Relaxed point defects in VPO5 (Cc)

Each is one defect in a periodic cell, named by the atoms that it adds and removes. Nearby atoms may have rearranged, and its site needn't be the most stable one. Unless it was free, the lattice is the bulk crystal's, which may come from another functional.

N in place of one O atom (NO119P24V24, charge -1), loosely relaxed in r2SCAN:
168
Lattice="0.7594 0 13.0166 0 -13.8867 0 10.4819 -6.9433 -6.4453" pbc="T T T"
O 10.244 -15.586 -4.499
O 10.245 -8.644 -4.488
O 8.35 -13.862 -3.968
O 8.352 -6.915 -3.979
V 8.872 -15.532 -3.183
V 5.253 -12.023 -3.211
V 8.869 -8.553 -3.189
V 5.245 -5.08 -3.219
O 9.087 -17.337 -2.9
O 5.462 -13.852 -2.919
O 9.084 -10.38 -2.897
O 5.467 -6.905 -2.927
O 7.114 -15.663 -2.5
O 7.125 -8.705 -2.501
O 9.654 -15.011 -1.897
O 6.039 -11.497 -1.923
O 9.658 -8.025 -1.904
O 6.028 -4.55 -1.932
P 9.719 -18.229 -1.778
P 6.084 -14.761 -1.837
P 9.708 -11.29 -1.815
P 6.082 -7.808 -1.836
O 8.599 -19.15 -1.276
O 5.001 -15.661 -1.261
O 5 -8.719 -1.279
O 8.628 -12.193 -1.244
O 3.103 -10.448 -0.765
O 3.106 -3.506 -0.754
O 6.729 -13.923 -0.732
O 10.353 -10.45 -0.711
O 6.717 -6.976 -0.728
N 10.389 -17.413 -0.607
V 3.624 -15.751 0.033
V 0.013 -12.281 0.004
V 3.621 -8.803 0.016
V 0.002 -5.343 0.012
V 7.264 -5.319 0.045
V 7.249 -12.283 0.052
O 7.502 -17.386 0.333
O 3.841 -13.925 0.326
O 0.226 -10.456 0.292
O 7.466 -10.452 0.338
O 3.846 -6.973 0.309
O 0.22 -3.511 0.299
O 5.503 -12.125 0.744
O 1.879 -8.648 0.708
O 5.508 -5.164 0.732
O 1.877 -1.707 0.718
O 9.126 -8.648 0.757
O 9.136 -15.533 0.855
O 4.405 -16.282 1.32
O 0.799 -12.81 1.289
O 8.033 -12.804 1.34
O 4.409 -9.328 1.303
O 0.794 -5.866 1.297
O 8.049 -5.85 1.331
P 8.106 -16.471 1.431
P 4.46 -13.018 1.412
P 0.841 -9.545 1.379
P 8.085 -9.546 1.424
P 4.471 -6.066 1.394
P 0.841 -2.608 1.386
O 10.635 -19.064 2.042
O 6.983 -15.608 2.001
O 3.384 -12.113 1.981
O 10.631 -12.112 2.027
O 7.008 -8.636 1.987
O 3.389 -5.165 1.971
O 8.715 -17.335 2.547
O 5.106 -13.857 2.514
O 1.491 -10.381 2.48
O 8.732 -10.376 2.53
O 5.123 -6.903 2.495
O 1.489 -3.442 2.487
V 9.245 -18.958 3.319
V 5.633 -15.502 3.298
V 1.99 -12.024 3.279
V 9.271 -12.022 3.309
V 5.635 -8.541 3.296
V 2.016 -5.088 3.28
O 5.839 -17.329 3.596
O 2.223 -13.857 3.561
O 9.459 -13.848 3.616
O 5.852 -10.373 3.579
O 2.239 -6.902 3.57
O 9.457 -6.912 3.608
O 0.254 -12.189 3.941
O 3.881 -15.658 3.986
O 7.51 -12.179 3.999
O 3.907 -8.685 3.979
O 0.264 -5.238 3.961
O 7.502 -5.246 4.021
O 10.033 -18.441 4.61
O 6.419 -14.975 4.586
P 2.844 -14.757 4.646
O 2.775 -11.5 4.568
O 10.047 -11.497 4.605
O 6.432 -8.019 4.578
O 2.798 -4.55 4.563
P 10.08 -14.76 4.693
P 6.469 -11.285 4.66
P 2.849 -7.813 4.666
P 10.082 -7.814 4.687
P 6.46 -4.349 4.681
O 5.386 -12.188 5.232
O 1.804 -8.727 5.226
O 1.766 -1.774 5.226
O 9.001 -15.663 5.27
O 9.013 -8.727 5.265
O 5.385 -5.248 5.258
O 3.493 -13.92 5.749
O 7.11 -17.391 5.781
O 10.725 -13.923 5.801
O 7.113 -10.451 5.771
O 3.514 -6.967 5.757
O 10.73 -6.98 5.793
V 4.013 -12.279 6.538
V 0.389 -1.864 6.52
V 7.628 -15.754 6.565
V 0.41 -8.947 6.553
V 7.635 -8.816 6.558
V 3.993 -5.342 6.56
O 0.606 -13.921 6.814
O 4.234 -10.455 6.826
O 0.611 -6.97 6.783
O 7.852 -6.985 6.847
O 4.225 -3.5 6.828
O 7.847 -13.926 6.854
O 2.278 -12.132 7.243
O 5.895 -8.656 7.243
O 2.269 -5.174 7.244
O 9.508 -19.067 7.27
O 5.883 -15.585 7.256
O 9.504 -12.124 7.278
O 4.806 -12.807 7.819
O 8.42 -9.34 7.847
O 4.796 -5.858 7.843
O 1.175 -2.39 7.807
P 4.841 -16.487 7.912
O 8.411 -16.286 7.851
P 1.226 -13.017 7.901
P 8.47 -13.029 7.948
P 4.849 -9.546 7.912
O 1.238 -9.358 7.89
P 1.204 -6.101 7.86
P 8.467 -6.076 7.933
O 3.766 -15.581 8.492
O 7.388 -12.118 8.511
O 3.787 -8.631 8.48
O 7.389 -5.171 8.504
O 1.871 -13.859 9.004
O 5.497 -10.386 9.014
O 1.863 -6.898 9.003
O 5.489 -3.436 9.018
V 2.355 -8.552 9.731
V 2.389 -1.608 9.786
O 2.599 -10.394 10.054
O 2.602 -3.436 10.076
O 4.268 -12.183 10.491
O 0.627 -8.721 10.482
O 4.262 -5.238 10.495
O 0.643 -1.768 10.471
O 3.152 -8.047 11.03
O 3.174 -14.969 11.075
P 3.218 -11.283 11.143
P 3.22 -4.345 11.159
O 2.147 -12.196 11.724
O 2.145 -5.251 11.733
